Relaxed point defects in Ca4Hf3Ta2N10 (C2/m)

Each is one defect in a periodic cell, named by the atoms that it adds and removes. Nearby atoms may have rearranged, and its site needn't be the most stable one. Unless it was free, the lattice is the bulk crystal's, which may come from another functional.

One interstitial He atom (Ca12HeHf9N30Ta6), relaxed in r2SCAN with the lattice free:
58
Lattice="-7.3975 0 5.6327 -0.9214 8.0238 -5.6257 -0.9214 -8.0238 -5.6257" pbc="T T T"
Hf -2.745 -0.002 -8.439
N -1.776 -1.662 -7.329
N -4.597 -0.002 -7.336
N -1.776 1.657 -7.329
N -1.85 -4.888 -7.222
N -1.85 4.884 -7.222
Ca -3.667 -4.936 -5.616
Ca -3.673 -1.528 -5.616
Ca -3.673 1.523 -5.616
Ca -3.667 4.932 -5.616
N -5.485 -4.893 -4.004
N -2.711 -3.133 -4.008
N -2.711 3.128 -4.008
N -5.485 4.888 -4.004
N -2.785 -6.37 -3.92
N -5.553 -1.659 -3.92
N -8.28 -0.002 -3.898
N -2.735 -0.002 -3.888
N -5.553 1.654 -3.92
N -2.785 6.366 -3.92
Ta -4.593 -6.447 -2.802
Hf -7.365 -4.833 -2.797
Hf -1.82 -4.833 -2.806
Hf -4.593 -3.192 -2.802
Ta -7.368 -1.579 -2.804
Ta -1.817 -1.579 -2.8
Hf -4.593 -0.002 -2.802
Ta -7.368 1.574 -2.804
Ta -1.817 1.574 -2.8
Hf -4.593 3.187 -2.802
Hf -7.365 4.828 -2.797
Hf -1.82 4.828 -2.806
Ta -4.593 6.442 -2.802
N -6.4 -6.37 -1.683
N -3.632 -1.659 -1.684
N -6.45 -0.002 -1.716
N -0.905 -0.002 -1.706
N -3.632 1.654 -1.684
N -6.4 6.366 -1.683
N -3.7 -4.893 -1.599
N -6.474 -3.133 -1.596
N -6.474 3.128 -1.596
N -3.7 4.888 -1.599
Ca -8.291 -6.5 0.015
Ca -5.518 -4.936 0.012
Ca -8.291 -3.093 0.015
Ca -5.512 -1.528 0.012
He -8.291 -0.002 0.015
Ca -5.512 1.523 0.012
Ca -8.291 3.089 0.015
Ca -5.518 4.932 0.012
Ca -8.291 6.495 0.015
N -7.335 -4.888 1.618
N -7.335 4.884 1.618
N -7.409 -1.662 1.725
N -4.588 -0.002 1.732
N -7.409 1.657 1.725
Hf -6.44 -0.002 2.835
